Relaxed surfaces of TiNb3I5Te3 (R3m)

Miller indices refer to the conventional cell with roughly a = 7.8 Å, c = 19.9 Å. A slab's termination, or an adsorbate's site, needn't be the most stable one. Unless it was free, the lattice is the bulk crystal's, which may come from another functional.

A (01-12) slab (10 I, 6 Nb, 6 Te and 2 Ti atoms), relaxed in r2SCAN+rVV10 with the first 12 atoms held:
24
Lattice="7.7352 0 0 0 8.1183 0 0 0 23.5014" pbc="T T F"
Nb 0 5.513 9.974
Ti 0 0.792 10.199
I 1.905 3.156 10.44
I 5.83 3.156 10.44
Te 2.044 7.248 10.517
Te 5.691 7.248 10.517
I 3.868 0.96 12.984
I 0 5.142 13.065
I 0 1.341 13.195
Te 3.868 5.51 13.155
Nb 2.412 3.215 13.463
Nb 5.323 3.215 13.463
I 0 4.657 7.278
I 3.868 0.605 7.385
I 3.868 5.146 7.434
Te 0 1.035 7.509
Nb 1.479 6.881 7.942
Nb 6.256 6.881 7.942
Nb 3.868 1.809 15.51
Ti 3.868 5.323 15.711
Te 1.878 3.565 16.203
Te 5.857 3.565 16.203
I 2.073 7.558 16.155
I 5.662 7.558 16.155

A (0001) slab (10 I, 6 Nb, 6 Te and 2 Ti atoms), relaxed in r2SCAN+rVV10 with the first 9 atoms held:
24
Lattice="7.7352 0 0 -3.8676 6.6989 0 0 0 26.6663" pbc="T T F"
I 3.868 2.233 10.927
Te 0 2.36 11.283
Te -1.824 5.519 11.283
Te 1.824 5.519 11.283
Ti 0 0 12.497
I 0 4.466 14.17
I 1.905 1.1 14.603
I 5.83 1.1 14.603
I 3.868 4.499 14.603
I 0 0 7.347
I -1.917 3.359 7.984
I 1.917 3.359 7.984
I 0 6.68 7.984
Nb 1.494 0.863 9.519
Nb 6.241 0.863 9.519
Nb 3.868 4.974 9.519
Nb 0 2.775 16.315
Nb -1.465 5.312 16.315
Nb 1.465 5.312 16.315
I 0 0 17.718
Te 3.868 0.208 18.047
Te 2.114 3.246 18.047
Te 5.622 3.246 18.047
Ti 0 4.466 18.875

A (01-15) slab (15 I, 9 Nb, 9 Te and 3 Ti atoms), relaxed in r2SCAN+rVV10 with the first 15 atoms held:
36
Lattice="7.7352 0 0 3.8676 13.0619 0 0 0 26.0989" pbc="T T F"
I 7.735 2.461 11.22
Te 5.691 8.945 11.33
Te 9.779 8.945 11.33
Ti 7.735 10.584 11.755
Nb 2.412 4.039 12.265
Nb 5.323 4.039 12.265
I 7.735 5.951 12.731
Te 3.868 6.245 12.97
I 5.83 12.617 12.985
I 9.64 12.617 12.985
Nb 3.868 1.885 13.574
I 3.868 9.543 14.344
I 7.735 9.797 14.697
Te 1.824 3.219 14.807
Te 5.911 3.219 14.807
I 7.735 7.868 7.32
I 3.868 8.361 7.589
Nb 6.26 9.665 8.83
Nb 9.211 9.665 8.83
I 3.868 11.575 9.119
Te 7.735 11.912 9.397
I 1.98 5.407 9.632
I 5.755 5.407 9.632
Nb 7.735 7.523 10.118
I 3.868 2.216 10.816
Ti 3.868 4.951 15.191
Nb 5.384 11.296 15.781
Nb 10.087 11.296 15.781
I 3.868 0.167 16.271
Te 7.735 0.43 16.506
I 2.074 6.764 16.542
I 5.662 6.764 16.542
Nb 3.868 9.188 16.985
Te 6.007 10.278 18.338
Te 9.463 10.278 18.338
Ti 3.868 11.743 18.448

A (02-21) slab (20 I, 12 Nb, 12 Te and 4 Ti atoms), relaxed in r2SCAN+rVV10 with the first 19 atoms held:
48
Lattice="7.7352 0 0 -3.8676 13.7417 0 0 0 28.3978" pbc="T T F"
Nb 2.412 3.594 11.91
Nb 5.323 3.594 11.91
I 3.868 1.339 12.391
I 0 1.773 12.429
I -1.962 8.635 12.478
I 1.962 8.635 12.478
Ti 3.868 6.378 13.221
Te 0 11.891 14
I 3.868 11.519 14.067
Te 1.824 4.989 14.188
Te 5.911 4.989 14.188
Nb 3.868 3.184 14.398
Nb -1.456 9.92 15.215
Nb 1.456 9.92 15.215
I 0 7.666 15.696
I 3.868 8.099 15.734
I 1.962 1.22 15.783
I 5.773 1.22 15.783
Ti 0 12.705 16.526
Te 3.868 13.068 7.317
I 0 12.619 7.5
Nb -2.379 11.188 8.697
Nb 2.379 11.188 8.697
I 3.868 8.875 8.923
I 0 9.375 8.959
I 1.958 2.229 9.25
I 5.777 2.229 9.25
Ti 0 0.273 9.831
Te 3.868 5.564 10.664
I 0 5.187 10.872
Te -1.907 12.468 10.983
Te 1.907 12.468 10.983
Nb 3.868 10.591 11.132
Te 0 4.422 17.136
I 3.868 4.167 17.313
Nb 0 9.485 17.639
Te -2.03 11.312 17.566
Te 2.03 11.312 17.566
Nb 1.52 2.63 18.516
Nb 6.215 2.63 18.516
I 3.868 0.786 19.123
I -1.792 7.636 19.132
I 1.792 7.636 19.132
I 0 0.344 19.22
Ti 0 5.392 19.574
Nb 0 2.632 20.714
Te 2.145 4.24 20.751
Te 5.59 4.24 20.751

A (01-18) slab (25 I, 15 Nb, 15 Te and 5 Ti atoms), relaxed in r2SCAN+rVV10 with the first 30 atoms held:
60
Lattice="7.7352 0 0 0 19.1069 0 0 0 29.0621" pbc="T T F"
I 0 12.004 12.144
Ti 0 7.235 12.164
I 0 2.503 12.281
Nb 3.868 17.457 12.37
I 3.868 12.189 12.538
Te 3.868 2.748 12.57
I 1.905 9.011 13.744
I 5.83 9.011 13.744
Te 1.824 18.545 13.826
Te 5.911 18.545 13.826
Nb 1.456 13.551 13.852
Nb 6.28 13.551 13.852
Ti 3.868 0.972 14.541
I 3.868 5.741 14.521
Nb 0 11.194 14.747
I 3.868 15.347 14.658
I 0 5.926 14.914
Te 0 15.592 14.946
I 1.962 2.748 16.121
I 5.773 2.748 16.121
Nb 2.412 7.288 16.229
Nb 5.323 7.288 16.229
Te 2.044 12.282 16.203
Te 5.691 12.282 16.203
Ti 0 13.816 16.918
I 0 18.585 16.898
I 0 9.084 17.035
Nb 3.868 4.931 17.124
Te 3.868 9.329 17.323
I 3.868 18.77 17.291
I 0 5.401 7.337
I 3.868 5.796 7.734
I 1.971 2.504 9.102
I 5.764 2.504 9.102
Nb 1.474 6.838 9.199
Nb 6.261 6.838 9.199
I 3.868 18.257 9.721
I 3.868 8.641 9.87
Nb 0 4.481 9.998
Te 0 8.972 10.112
I 0 18.471 10.318
Nb 2.372 0.726 11.448
Nb 5.363 0.726 11.448
Te 2.005 5.609 11.517
Te 5.73 5.609 11.517
I 1.907 15.372 11.527
I 5.828 15.372 11.527
Te 1.741 5.933 18.578
Te 5.994 5.933 18.578
I 1.792 15.396 18.551
I 5.944 15.396 18.551
Nb 1.528 0.884 18.666
Nb 6.207 0.884 18.666
Ti 3.868 7.338 18.979
Nb 0 17.713 19.43
I 3.868 2.715 19.487
Te 0 2.881 19.813
Te 2.161 18.478 20.962
Te 5.574 18.478 20.962
Ti 0 0.755 21.342

A (11-23) slab (20 I, 12 Nb, 12 Te and 4 Ti atoms), relaxed in r2SCAN+rVV10 with the first 19 atoms held:
48
Lattice="8.1183 0 0 3.6851 12.881 0 0 0 28.7634" pbc="T T F"
Nb 6.9 11.387 12.014
I 5.142 0.851 12.703
I 1.341 0.795 12.82
Te 7.248 7.085 12.879
I 3.156 7.243 12.87
Nb 5.513 9.161 13.278
Ti 8.91 9.064 13.481
Nb 3.215 2.851 14.109
I 9.079 4.37 14.31
Te 5.51 4.296 14.464
I 3.156 10.675 14.524
Te 7.248 10.767 14.655
Nb 3.215 5.473 15.373
I 5.142 7.819 16.062
Te 3.563 1.171 16.239
I 7.589 1.33 16.229
I 9.459 7.763 16.179
Nb 1.828 3.248 16.637
Ti 5.225 3.15 16.84
I 4.774 3.559 7.53
Te 1.239 3.618 7.666
Nb 7.095 2.171 7.776
Nb 7.038 4.596 8.867
I 5.181 6.863 9.347
I 8.802 6.916 9.342
I 3.164 0.302 9.419
Te 7.217 0.079 9.454
Ti 0.765 2.169 9.946
Nb 5.491 2.205 9.975
Nb 6.914 8.738 10.821
I 4.658 10.268 10.887
I 3.156 3.738 11.149
Te 9.195 10.213 11.082
Te 7.239 3.745 11.386
Nb 3.219 9.808 17.488
I 9.093 11.352 17.591
I 7.524 4.756 17.693
Te 5.466 11.352 17.684
Te 3.543 4.855 18.043
Nb 11.307 12.506 18.706
I 1.45 1.881 19.321
I 5.647 1.786 19.39
Te 3.56 8.213 19.744
I 7.531 8.41 19.68
Nb 9.902 10.301 19.924
Ti 5.341 10.244 20.021
I 7.525 11.65 21.238
Te 3.562 11.824 21.373

A (11-26) slab (25 I, 15 Nb, 15 Te and 5 Ti atoms), relaxed in r2SCAN+rVV10 with the first 24 atoms held:
60
Lattice="11.2134 0 0 -5.3359 12.2893 0 0 0 29.252" pbc="T T F"
I 3.905 1.695 12.488
Nb 4.533 8.355 12.513
I 9.6 1.734 12.599
I 1.512 7.924 12.815
Te 7.199 7.856 12.867
Nb 6.541 1.924 13.143
Ti -4.221 10.339 13.78
Nb 4.533 3.801 14.103
I 1.512 4.326 14.07
Te 7.199 4.412 14.069
I -1.195 10.454 14.108
Te 4.379 10.491 14.214
I -1.431 6.682 15.038
Nb 4.533 1.052 15.062
I 4.265 6.72 15.148
I 1.512 0.621 15.364
Te 7.199 0.553 15.416
Nb 1.205 6.91 15.692
Ti 6.992 3.036 16.329
I -3.823 9.313 16.62
Te 1.863 9.398 16.619
I -1.195 3.151 16.657
Nb -0.803 8.787 16.652
Te 4.379 3.188 16.764
I 9.042 4.117 7.376
Nb 0.353 4.503 8.372
I 6.846 6.868 8.865
Te 1.133 7.032 8.871
I 9.727 0.53 9
Nb -1.51 6.189 9.232
I 3.892 9.059 9.873
I -1.754 9.061 10.022
Nb 9.743 3.315 10.059
Te 1.307 2.902 10.299
I 6.87 3.051 10.377
Nb 6.512 9.206 10.671
Ti 1.117 5.457 11.086
I 4.109 5.498 11.512
Te -4.009 11.71 11.506
Nb 4.507 11.143 11.551
I 1.589 11.648 11.621
Te -1.477 5.439 11.794
Nb -0.853 6.011 17.61
I 4.547 11.813 17.56
I -1.077 11.672 17.746
I 7.39 5.586 17.754
Te 1.843 5.585 18.036
Nb -4.001 11.732 18.26
Ti 1.66 8.137 18.834
I 7.238 1.911 19.014
Te 1.649 2.036 18.97
Nb 10.111 1.67 19.328
I 4.454 8.136 19.33
Te -0.976 8.12 19.35
Nb 4.835 11.04 20.13
I -1.074 4.404 20.245
Te -3.757 10.182 20.521
I 1.926 10.406 20.541
Ti 0.848 0.404 20.893
Te 9.654 0.827 21.916
